Relaxed surfaces of TiTa2O7 (I-4m2)

Miller indices refer to the conventional cell with roughly a = 3.8 Å, c = 17.6 Å. A slab's termination, or an adsorbate's site, needn't be the most stable one. Unless it was free, the lattice is the bulk crystal's, which may come from another functional.

A (001) slab (14 O, 4 Ta and 2 Ti atoms), relaxed in r2SCAN+rVV10 with the first 10 atoms held:
20
Lattice="3.8351 0 0 0 3.8351 0 0 0 30.9919" pbc="T T F"
O 0 1.918 12.266
O 0 0 14.163
Ta 0 1.918 14.173
O 1.918 1.918 14.688
O 0 1.918 16.304
Ti 1.918 1.918 16.694
O 1.918 0 17.083
O 1.918 1.918 18.699
O 0 0 19.225
Ta 1.918 0 19.214
O 2.04 0.032 7.365
Ti 3.683 0.032 7.892
O 0.06 1.949 8.239
O 3.754 0.034 9.855
Ta 0.048 1.945 10.359
O 1.919 1.976 10.389
O 1.918 3.835 21.12
Ta 1.918 0 22.996
O 1.919 1.917 23.337
O 0.001 3.834 23.392

A (001) slab (21 O, 6 Ta and 3 Ti atoms), relaxed in r2SCAN+rVV10 with the first 12 atoms held:
30
Lattice="3.8351 0 0 0 3.8351 0 0 0 39.8461" pbc="T T F"
O 1.918 1.918 14.688
O 0 1.918 16.304
Ti 1.918 1.918 16.694
O 1.918 0 17.083
O 1.918 1.918 18.699
O 0 0 19.225
Ta 1.918 0 19.214
O 1.918 0 21.121
Ta 1.918 0 23.027
O 1.918 1.918 23.017
O 0 0 23.542
O 1.918 0 25.158
O 2.047 0.036 7.366
Ti 3.69 0.036 7.892
O 0.066 1.953 8.24
O 3.768 0.04 9.855
Ta 0.062 1.95 10.359
O 1.932 1.981 10.389
O 0.01 1.919 12.266
O 3.833 0 14.162
Ta 0 1.917 14.172
Ti 0 0 25.548
O 0 1.918 25.936
O 0 0 27.556
O 1.918 1.918 28.049
Ta 0 1.918 28.064
O 0 1.917 29.97
Ta 0 1.917 31.846
O 1.919 1.917 32.242
O 0.001 3.835 32.191
